Relaxed structures from a DFT study of B on C's site next to interstitial H in C (Fd-3m)

They can include metastable forms and reference structures, such as a clean host or a free molecule. Learned potentials proposed many of the starting structures, and made any amorphous part.

A periodic cell (BC255H), relaxed in r2SCAN:
257
Lattice="-7.1195 7.1195 7.1195 7.1195 -7.1195 7.1195 7.1195 7.1195 -7.1195" pbc="T T T"
C 7.118 7.119 -7.118
C 6.228 6.23 -6.229
C 7.118 5.34 -5.34
C 8.008 6.23 -4.451
C 6.227 8.009 -4.451
C 6.229 4.451 -4.449
C 4.449 6.23 -4.45
C 4.448 9.788 -4.448
C 3.561 3.558 -3.559
C 7.12 3.563 -3.557
C 5.339 5.34 -3.56
C 3.56 7.119 -3.56
C 7.115 7.12 -3.563
C 5.338 8.898 -3.559
C 3.558 10.676 -3.557
C 2.671 2.668 -2.669
C 6.23 2.678 -2.658
C 9.791 2.671 -2.669
C 4.45 4.45 -2.669
C 8.009 4.451 -2.669
C 2.671 6.229 -2.672
C 6.228 6.23 -2.67
C 4.449 8.009 -2.669
C 2.668 9.787 -2.669
C 3.56 1.779 -1.777
C 7.122 1.782 -1.774
C 10.68 1.78 -1.779
C 1.781 3.558 -1.78
C 5.341 3.564 -1.774
C 8.9 3.561 -1.779
C 3.56 5.339 -1.78
C 7.117 5.34 -1.78
C 1.783 7.118 -1.783
C 5.338 7.119 -1.78
C 3.559 8.898 -1.779
C 1.778 10.678 -1.779
C 2.669 0.889 -0.888
C 6.23 0.89 -0.887
C 9.792 0.89 -0.886
C 0.891 2.667 -0.89
C 4.45 2.67 -0.888
C 8.01 2.671 -0.887
C 2.672 4.448 -0.89
C 6.229 4.452 -0.887
C 0.897 6.23 -0.897
C 4.449 6.229 -0.89
C 8.005 6.23 -0.893
C 2.67 8.009 -0.89
C 6.227 8.009 -0.89
C 0.889 9.789 -0.889
C 4.449 9.786 -0.886
C 2.668 11.568 -0.887
C 0.887 13.349 -0.887
C 3.559 -0.001 0.001
C 7.12 0 0.002
C 10.68 0.001 0.002
C 1.78 1.778 0.001
C 5.34 1.78 0.001
C 8.9 1.78 0.002
C 0.002 3.555 0
C 3.561 3.559 0.001
C 7.119 3.561 0.001
C 1.784 5.337 0
C 5.339 5.341 0.001
C 8.897 5.34 -0.001
C 0.013 7.111 -0.003
C 3.56 7.119 0
C 7.117 7.12 0
C 1.78 8.899 0.001
C 5.338 8.898 0.002
C 3.559 10.678 0.002
C 1.778 12.459 0.001
C 2.669 -0.89 0.891
C 6.229 -0.89 0.891
C 9.789 -0.889 0.891
C 0.889 0.889 0.89
C 4.45 0.889 0.891
C 8.009 0.89 0.891
C 11.569 0.89 0.891
C -0.89 2.668 0.89
C 2.673 2.666 0.89
C 6.229 2.67 0.891
C 9.789 2.669 0.891
C 0.903 4.436 0.892
C 8.008 4.45 0.891
C 4.45 4.45 0.89
C -0.839 6.178 0.879
C 2.671 6.229 0.89
C 6.228 6.23 0.89
C 0.891 8.009 0.892
C 4.449 8.009 0.891
C 2.67 9.789 0.891
C 0.889 11.57 0.891
C 3.56 -1.779 1.78
C 7.119 -1.78 1.78
C 10.679 -1.779 1.78
C 1.779 -0.001 1.779
C 5.34 -0.001 1.78
C 8.899 0 1.781
C 12.458 0 1.78
C -0.001 1.779 1.779
C 3.561 1.778 1.779
C 7.118 1.779 1.78
C 10.679 1.779 1.781
C -1.78 3.557 1.782
C 1.787 3.552 1.779
C 5.34 3.56 1.779
C 8.895 3.557 1.781
C 0.023 5.316 1.784
C 3.56 5.34 1.779
C 7.119 5.34 1.78
C 1.782 7.119 1.782
C 5.339 7.12 1.78
C 0.006 8.906 1.786
C 3.56 8.899 1.781
C -1.781 10.681 1.78
C 1.782 10.683 1.781
B -1.694 7.033 1.93
C 2.671 -2.668 2.669
C 6.229 -2.67 2.67
C 9.79 -2.67 2.67
C 4.45 -0.89 2.669
C 8.009 -0.89 2.67
C 2.669 0.889 2.668
C 6.229 0.889 2.669
C 9.789 0.889 2.67
C 0.89 2.667 2.669
C 4.45 2.67 2.668
C 8.007 2.668 2.669
C -0.889 4.442 2.676
C 2.672 4.449 2.669
C 9.781 4.444 2.669
C 6.229 4.451 2.669
C -2.705 6.191 2.713
C 0.897 6.228 2.676
C 4.45 6.232 2.669
C 8.008 6.229 2.671
C -0.852 8.044 2.713
C 2.671 8.01 2.671
C -2.663 9.789 2.674
C 0.895 9.797 2.669
C 3.56 -3.559 3.56
C 1.779 -1.78 3.558
C 5.339 -1.78 3.559
C 8.9 -1.781 3.559
C 3.558 0 3.557
C 7.119 0 3.559
C 1.777 1.78 3.556
C 5.339 1.781 3.557
C 8.898 1.779 3.56
C 0 3.556 3.562
C 3.559 3.562 3.556
C 7.119 3.56 3.558
C -1.787 5.321 3.581
C 1.783 5.339 3.562
C 5.339 5.344 3.556
C 8.896 5.338 3.562
C -3.57 7.108 3.577
C 0.018 7.126 3.581
C 3.56 7.12 3.56
C -1.769 8.909 3.577
C 1.782 8.901 3.562
C 4.45 -2.671 4.448
C 8.01 -2.671 4.449
C 2.667 -0.889 4.446
C 6.23 -0.891 4.448
C 0.882 0.89 4.442
C 4.447 0.892 4.444
C 8.01 0.889 4.448
C 2.666 2.673 4.442
C 6.228 2.672 4.446
C 4.449 4.457 4.442
C 6.229 6.231 4.449
C -0.892 2.667 4.452
C -2.67 4.438 4.463
C 0.889 4.45 4.451
C 8.007 4.449 4.45
C -4.459 6.229 4.461
C -0.889 6.228 4.458
C 2.672 6.231 4.452
C -2.669 8.008 4.455
C 0.901 8.009 4.463
C 4.45 8.01 4.45
C 5.34 -3.564 5.336
C 3.558 -1.781 5.337
C 7.12 -1.781 5.338
C 1.766 0.002 5.326
C 5.337 0.002 5.334
C -0.004 1.779 5.339
C 3.552 1.787 5.326
C 7.12 1.781 5.337
C -1.782 3.553 5.347
C 1.777 3.562 5.338
C 5.337 3.573 5.326
C -3.562 5.336 5.346
C 0 5.339 5.344
C 3.56 5.343 5.339
C 7.118 5.341 5.34
C -5.344 7.118 5.345
C -1.779 7.118 5.344
C 1.786 7.121 5.347
C 5.339 7.12 5.34
C 6.229 -6.23 6.23
C 4.45 -4.45 6.23
C 2.67 -2.669 6.23
C 6.229 -2.677 6.223
C 4.445 -0.888 6.222
C 2.643 0.895 6.203
C 6.227 0.894 6.222
C 0.885 2.672 6.228
C 4.444 2.696 6.203
C -0.891 4.448 6.233
C 2.667 4.454 6.228
C 6.228 4.453 6.227
C -2.671 6.228 6.233
C 0.891 6.23 6.233
C 4.45 6.231 6.23
C 5.339 -5.34 7.12
C 3.56 -3.56 7.121
C 5.347 -1.794 7.116
C 3.514 0.014 7.079
C 1.771 1.783 7.115
C 5.325 1.825 7.079
C -0.002 3.56 7.121
C 3.556 3.568 7.115
C 7.118 3.562 7.118
C -1.781 5.339 7.122
C 1.779 5.341 7.121
C 5.339 5.341 7.119
H 5.161 0.179 7.917
C 4.366 0.973 7.91
C 4.449 -2.672 8.012
C 2.664 -0.886 8.008
C 0.887 0.891 8.009
C -0.891 2.669 8.01
C 2.664 2.675 8.007
C 6.225 2.675 8.008
C -2.67 4.449 8.011
C 0.888 4.451 8.01
C 4.448 4.452 8.009
C 3.552 -1.787 8.905
C 1.777 0 8.9
C -0.001 1.78 8.9
C 3.556 1.783 8.907
C -1.781 3.559 8.9
C 1.778 3.561 8.899
C -0.891 0.89 9.789
C 2.67 0.883 9.793
C -2.67 2.67 9.79
C 0.89 2.669 9.789
C -0.001 0 10.679
C -1.78 1.779 10.679
C 1.781 1.779 10.68
C 0 3.559 10.679
C 0.889 0.889 11.57
C -0.89 2.668 11.567
C 0 1.779 12.459

A periodic cell (BC255H, charge -1, net moment 1 μB), relaxed in r2SCAN:
257
Lattice="-7.1195 7.1195 7.1195 7.1195 -7.1195 7.1195 7.1195 7.1195 -7.1195" pbc="T T T"
C 6.229 6.234 -6.23
C 7.123 5.348 -5.34
C 6.223 8.011 -4.455
C 6.234 4.463 -4.443
C 4.448 6.234 -4.448
C 7.123 3.565 -3.555
C 5.338 5.348 -3.555
C 8.895 5.336 -3.57
C 3.558 7.122 -3.559
C 7.107 7.122 -3.57
C 5.336 8.901 -3.561
C 3.564 3.583 -3.537
C 2.672 2.674 -2.666
C 6.231 2.681 -2.652
C 8.007 4.448 -2.671
C 4.448 4.464 -2.655
C 2.669 6.233 -2.668
C 6.222 6.232 -2.671
C 4.447 8.012 -2.669
C 3.561 1.781 -1.778
C 7.123 1.779 -1.771
C 8.894 3.548 -1.783
C 1.778 3.561 -1.778
C 5.338 3.567 -1.769
C 3.559 5.347 -1.772
C 7.108 5.336 -1.783
C 1.78 7.12 -1.78
C 5.336 7.122 -1.779
C 3.558 8.9 -1.779
C 1.78 10.68 -1.78
C 2.669 0.891 -0.889
C 6.229 0.888 -0.887
C 9.794 0.887 -0.884
C 4.447 2.671 -0.886
C 8.005 2.663 -0.886
C 11.569 2.665 -0.892
C 6.221 4.449 -0.885
C 9.777 4.427 -0.9
C 2.668 4.452 -0.887
C 0.892 6.234 -0.893
C 4.446 6.233 -0.885
C 7.988 6.217 -0.9
C 2.669 8.011 -0.889
C 6.226 8.009 -0.891
C 0.892 9.793 -0.886
C -0.001 0.002 0
C 3.56 0.001 0
C 7.119 -0.002 0.002
C 10.681 0.001 0.003
C 1.779 1.781 0
C 5.335 1.776 0.003
C 8.899 1.776 0.004
C 7.106 3.547 0.004
C 3.558 3.56 0.003
C 10.675 3.553 -0.002
C 1.778 5.34 0.001
C 5.336 5.34 0.004
C 8.857 5.297 -0.005
C 0.002 7.114 -0.001
C 3.558 7.121 0.002
C 7.114 7.116 -0.003
C 1.78 8.9 0.002
C 5.339 8.898 0
C 0.021 10.703 0.006
C 2.673 -0.886 0.888
C 6.229 -0.891 0.891
C 9.789 -0.889 0.893
C 0.889 0.892 0.889
C 4.448 0.888 0.891
C 8.007 0.888 0.893
C 11.568 0.89 0.89
C 2.669 2.669 0.892
C 6.221 2.662 0.892
C 9.786 2.665 0.891
C 0.891 4.447 0.893
C 4.447 4.449 0.893
C 7.986 4.426 0.888
C 2.668 6.23 0.892
C 6.226 6.228 0.891
C 0.891 8.013 0.895
C 4.449 8.008 0.89
C -0.849 9.834 0.899
C 2.672 9.79 0.889
C 0.903 11.584 0.89
C 3.562 -1.779 1.778
C 7.119 -1.78 1.78
C 10.679 -1.775 1.783
C 1.779 0.002 1.778
C 5.338 -0.002 1.781
C 8.897 0 1.783
C 12.456 0.003 1.778
C -0.003 1.782 1.778
C 3.558 1.779 1.781
C 7.114 1.776 1.783
C 10.677 1.78 1.781
C 1.78 3.558 1.779
C 5.336 3.557 1.783
C 8.89 3.551 1.781
C -0.001 5.34 1.77
C 3.558 5.339 1.782
C 7.115 5.335 1.779
B -1.733 7.147 1.828
C 1.779 7.12 1.782
C 5.339 7.118 1.78
C 0.024 8.916 1.801
C 3.561 8.896 1.777
C -1.768 10.704 1.793
C 1.789 10.686 1.78
C 9.789 -2.664 2.675
C 0.887 -0.887 2.664
C 4.449 -0.892 2.668
C 8.006 -0.889 2.673
C 2.667 0.89 2.668
C 6.226 0.888 2.673
C 9.786 0.89 2.672
C 0.888 2.671 2.669
C 4.447 2.668 2.673
C 8.004 2.665 2.672
C 2.669 4.448 2.672
C 6.226 4.448 2.672
C 9.781 4.444 2.664
C -0.894 4.455 2.667
C 0.89 6.232 2.673
C 4.449 6.229 2.671
C -0.83 8.04 2.732
C 2.671 8.008 2.671
C -2.663 9.834 2.712
C 0.906 9.8 2.673
C 4.45 9.782 2.663
C 3.562 10.667 3.548
C 5.338 -1.785 3.557
C 8.897 -1.777 3.562
C 3.555 -0.004 3.556
C 7.114 -0.001 3.564
C 1.775 1.779 3.557
C 5.336 1.777 3.563
C 8.895 1.779 3.563
C -0.004 3.563 3.558
C 3.558 3.557 3.563
C 7.116 3.558 3.562
C 10.676 3.56 3.559
C -1.791 5.34 3.56
C 1.779 5.34 3.56
C 5.338 5.339 3.56
C 8.898 5.339 3.558
C -3.562 7.114 3.563
C 0.025 7.133 3.586
C 3.56 7.118 3.561
C -1.76 8.916 3.586
C 1.787 8.899 3.565
C 5.341 8.895 3.556
C 4.446 -2.694 4.428
C 2.658 -0.902 4.43
C 0.869 0.886 4.43
C -0.893 2.671 4.449
C 9.788 2.67 4.45
C 8.008 4.45 4.449
C 6.231 6.23 4.448
C 4.451 8.007 4.449
C 2.672 9.782 4.447
C 8.008 -2.669 4.45
C 6.223 -0.891 4.454
C 4.445 0.886 4.452
C 8.005 0.89 4.454
C 2.669 2.665 4.454
C 6.226 2.669 4.454
C -2.669 4.447 4.453
C 0.889 4.449 4.45
C 4.45 4.45 4.451
C -4.454 6.234 4.453
C -0.888 6.232 4.451
C 2.671 6.229 4.453
C -2.666 8.013 4.453
C 0.907 8.006 4.469
C 5.339 -3.569 5.332
C 3.553 -1.823 5.299
C 7.116 -1.78 5.34
C 1.741 -0.006 5.302
C 5.322 -0.004 5.347
C -0.004 1.779 5.336
C 3.558 1.766 5.346
C 7.113 1.779 5.347
C -1.782 3.558 5.341
C 1.78 3.558 5.341
C 5.337 3.563 5.341
C -3.56 5.34 5.34
C -0.001 5.34 5.341
C 3.56 5.34 5.341
C 7.12 5.342 5.339
C -5.342 7.12 5.341
C -1.779 7.12 5.341
C 5.341 7.119 5.339
C 3.562 8.896 5.34
C 1.789 7.12 5.351
C 6.23 -6.229 6.228
C 8.008 -4.449 6.229
C 6.222 -2.676 6.223
C 4.416 -0.945 6.182
C 2.626 0.854 6.187
C 6.222 0.893 6.249
C -2.67 2.669 6.23
C 0.893 2.665 6.23
C 4.453 2.677 6.238
C -0.889 4.448 6.23
C -4.448 4.452 6.229
C 2.67 4.451 6.232
C 6.233 4.456 6.231
C -6.23 6.233 6.23
C -2.669 6.23 6.229
C 0.891 6.229 6.233
C 4.451 6.23 6.23
C 3.362 -0.205 6.923
C 5.339 -5.34 7.119
C 7.117 -3.56 7.118
C 5.334 -1.786 7.11
C 1.784 1.766 7.119
C 5.377 1.844 7.146
C -3.559 3.56 7.119
C 0.002 3.557 7.12
C 3.561 3.565 7.123
C -5.334 5.347 7.12
C -1.779 5.339 7.119
C 1.78 5.34 7.122
C 5.341 5.344 7.12
H 4.033 0.395 7.595
C 6.227 -4.448 8.008
C 4.445 -2.671 8.007
C 2.62 -0.945 7.978
C 6.241 -0.898 7.987
C 0.89 0.886 8.006
C -0.889 2.668 8.008
C 2.677 2.677 8.015
C -2.668 4.449 8.008
C 0.89 4.45 8.011
C 4.453 4.458 8.014
C 4.642 1.143 8.203
C 5.336 -3.558 8.898
C 3.549 -1.786 8.895
C 1.786 -0.004 8.884
C 0.002 1.777 8.897
C 3.584 1.844 8.939
C -1.779 3.557 8.897
C 1.78 3.563 8.899
C 4.447 -4.448 9.789
C 0.893 -0.891 9.785
C 4.425 -0.898 9.803
C -0.889 0.888 9.787
C 2.687 0.893 9.783
C 0.892 2.669 9.788
C -4.446 4.449 9.783
C -0.889 4.448 9.788
C 0.003 -0.001 10.676
C 1.785 1.779 10.675
C 0.001 3.558 10.678
C 0.893 0.89 11.567
C -0.889 2.665 11.565
C 0.001 1.779 12.456

A periodic cell (BC255H, charge -2), relaxed in r2SCAN:
257
Lattice="-7.1195 7.1195 7.1195 7.1195 -7.1195 7.1195 7.1195 7.1195 -7.1195" pbc="T T T"
C 6.23 6.235 -6.23
C 7.124 5.349 -5.34
C 6.22 8.011 -4.457
C 6.234 4.464 -4.443
C 4.447 6.235 -4.448
C 7.123 3.565 -3.555
C 5.338 5.349 -3.554
C 8.896 5.337 -3.57
C 3.558 7.123 -3.558
C 7.104 7.124 -3.574
C 3.566 3.589 -3.532
C 2.673 2.676 -2.665
C 6.231 2.681 -2.652
C 8.007 4.448 -2.671
C 4.447 4.467 -2.652
C 2.668 6.235 -2.667
C 6.222 6.233 -2.672
C 4.447 8.012 -2.67
C 3.561 1.781 -1.778
C 7.124 1.779 -1.77
C 8.895 3.548 -1.782
C 1.779 3.562 -1.778
C 5.338 3.568 -1.768
C 3.559 5.35 -1.77
C 7.108 5.337 -1.782
C 1.779 7.121 -1.779
C 5.336 7.123 -1.779
C 3.558 8.901 -1.779
C 1.78 10.681 -1.78
C 2.67 0.892 -0.89
C 6.229 0.888 -0.887
C 9.795 0.887 -0.883
C 4.447 2.671 -0.886
C 8.005 2.662 -0.886
C 11.569 2.666 -0.892
C 6.221 4.448 -0.884
C 9.777 4.426 -0.901
C 2.668 4.454 -0.886
C 4.446 6.235 -0.884
C 7.987 6.217 -0.9
C 2.668 8.012 -0.888
C 6.227 8.009 -0.891
C 0.893 9.796 -0.886
C 0 0.003 -0.001
C 3.561 0.002 0
C 7.119 -0.002 0.003
C 10.681 0.001 0.004
C 1.779 1.781 0
C 5.334 1.775 0.004
C 8.898 1.777 0.004
C 7.102 3.544 0.005
C 3.557 3.56 0.003
C 10.675 3.553 -0.003
C 1.777 5.342 0.002
C 5.336 5.34 0.005
C 8.855 5.295 0
C -0.002 7.117 0.001
C 3.558 7.121 0.003
C 7.114 7.115 -0.004
C 1.78 8.901 0.003
C 0.026 10.708 0.008
C 2.674 -0.885 0.888
C 6.229 -0.891 0.891
C 9.789 -0.889 0.893
C 0.889 0.893 0.889
C 4.447 0.888 0.891
C 8.007 0.887 0.893
C 11.567 0.891 0.89
C 2.669 2.67 0.892
C 6.219 2.66 0.892
C 9.786 2.666 0.891
C 0.89 4.449 0.893
C 4.446 4.449 0.894
C 7.979 4.42 0.887
C 2.668 6.23 0.893
C 6.227 6.228 0.891
C 0.891 8.014 0.897
C 4.449 8.008 0.889
C -0.847 9.836 0.896
C 2.672 9.79 0.889
C 0.906 11.587 0.888
C 3.563 -1.779 1.778
C 7.119 -1.781 1.78
C 10.679 -1.775 1.783
C 1.779 0.003 1.778
C 5.338 -0.002 1.782
C 8.897 0 1.783
C 12.455 0.004 1.777
C -0.004 1.783 1.777
C 3.558 1.779 1.781
C 7.113 1.775 1.784
C 10.676 1.781 1.781
C 1.779 3.559 1.779
C 5.335 3.556 1.784
C 8.888 3.551 1.781
C -0.003 5.343 1.77
C 3.558 5.339 1.783
C 7.114 5.333 1.779
C 1.779 7.12 1.783
C 5.34 7.118 1.78
B -1.736 7.162 1.825
C 0.024 8.917 1.802
C 3.562 8.895 1.776
C -1.767 10.705 1.794
C 1.79 10.687 1.78
C 9.79 -2.662 2.677
C 0.886 -0.886 2.663
C 4.449 -0.892 2.668
C 8.006 -0.889 2.674
C 2.667 0.89 2.669
C 6.225 0.887 2.674
C 9.786 0.891 2.672
C 0.888 2.672 2.669
C 4.447 2.667 2.674
C 8.004 2.665 2.673
C 2.669 4.448 2.673
C 6.226 4.448 2.672
C 9.782 4.446 2.661
C -0.895 4.457 2.667
C 0.89 6.233 2.675
C 4.45 6.228 2.671
C -0.827 8.037 2.734
C 2.672 8.007 2.671
C -2.665 9.836 2.714
C 0.906 9.8 2.673
C 4.45 9.78 2.66
C 3.563 10.664 3.544
C 5.337 -1.786 3.556
C 8.898 -1.776 3.562
C 3.554 -0.005 3.556
C 7.113 -0.001 3.566
C -1.784 1.783 3.558
C 1.773 1.778 3.557
C 5.335 1.776 3.566
C 8.894 1.779 3.564
C -0.004 3.564 3.557
C 3.558 3.556 3.565
C 7.116 3.558 3.563
C 10.675 3.561 3.557
C -1.792 5.343 3.558
C 1.779 5.34 3.561
C 5.338 5.339 3.561
C -3.561 7.117 3.56
C 0.028 7.135 3.59
C 3.561 7.118 3.561
C -1.759 8.917 3.586
C 1.788 8.899 3.565
C 5.342 8.894 3.555
C 4.445 -2.7 4.421
C 2.658 -0.902 4.429
C 0.862 0.885 4.424
C -0.893 2.672 4.449
C 9.788 2.672 4.45
C 8.009 4.451 4.449
C 6.232 6.231 4.448
C 4.452 8.007 4.449
C 2.672 9.782 4.446
C 8.007 -2.668 4.451
C 6.22 -0.89 4.456
C 4.444 0.885 4.456
C 8.004 0.891 4.456
C 2.67 2.662 4.456
C 6.226 2.669 4.456
C -2.668 4.449 4.452
C 0.89 4.449 4.451
C 4.451 4.45 4.453
C -0.887 6.233 4.451
C 2.672 6.228 4.454
C -2.665 8.014 4.452
C 0.91 8.005 4.471
C 5.339 -3.569 5.33
C 3.558 -1.824 5.297
C 7.115 -1.779 5.341
C 1.738 -0.003 5.3
C -0.005 1.778 5.334
C -1.782 3.559 5.341
C 1.781 3.556 5.342
C 5.337 3.562 5.344
C -3.56 5.342 5.338
C 0 5.34 5.341
C 3.561 5.339 5.342
C 7.12 5.343 5.339
C -5.341 7.121 5.34
C -1.779 7.12 5.34
C 5.341 7.12 5.339
C 3.562 8.896 5.34
C 5.32 -0.003 5.353
C 3.558 1.764 5.352
C 7.112 1.78 5.35
C 1.791 7.121 5.352
C 6.231 -6.229 6.228
C 8.008 -4.448 6.23
C 6.22 -2.673 6.224
C 4.402 -0.943 6.184
C 8.01 -0.884 6.228
C 2.625 0.837 6.186
C -2.669 2.67 6.23
C 0.895 2.662 6.231
C 4.455 2.674 6.241
C -0.888 4.448 6.23
C 2.672 4.449 6.233
C -4.447 4.454 6.229
C 6.235 4.457 6.232
C -6.228 6.235 6.23
C -2.668 6.23 6.229
C 0.892 6.228 6.234
C 4.452 6.23 6.231
C 6.217 0.895 6.253
C 3.327 -0.242 6.888
C 5.339 -5.339 7.118
C 7.116 -3.558 7.117
C 5.331 -1.78 7.11
C -1.78 1.779 7.119
C 1.791 1.764 7.119
C -3.558 3.56 7.119
C 0.003 3.556 7.119
C 3.563 3.562 7.124
C -5.331 5.35 7.12
C -1.779 5.339 7.119
C 1.781 5.339 7.122
C 5.342 5.344 7.121
C 5.38 1.849 7.162
H 4.022 0.462 7.583
C 6.227 -4.447 8.008
C 4.444 -2.667 8.006
C 2.623 -0.943 7.964
C 6.238 -0.895 7.988
C 0.895 0.885 8.006
C -0.887 2.667 8.008
C 2.68 2.674 8.017
C -2.668 4.449 8.008
C 0.891 4.45 8.012
C 4.455 4.459 8.016
C 4.642 1.149 8.204
C 5.335 -3.555 8.896
C 3.548 -1.78 8.893
C 1.792 -0.003 8.881
C 0.005 1.776 8.896
C 3.6 1.849 8.941
C -1.778 3.556 8.896
C 1.783 3.562 8.898
C 4.447 -4.447 9.788
C 0.895 -0.89 9.782
C 4.426 -0.895 9.799
C -0.887 0.887 9.786
C 2.691 0.895 9.779
C 0.895 2.669 9.787
C -4.446 4.448 9.782
C -0.889 4.448 9.788
C 1.779 -1.779 10.676
C 0.004 -0.001 10.674
C 1.789 1.78 10.673
C 0.002 3.558 10.677
C 2.666 -0.884 11.571
C 0.895 0.891 11.565
C -0.889 2.665 11.565
C 0.002 1.779 12.455
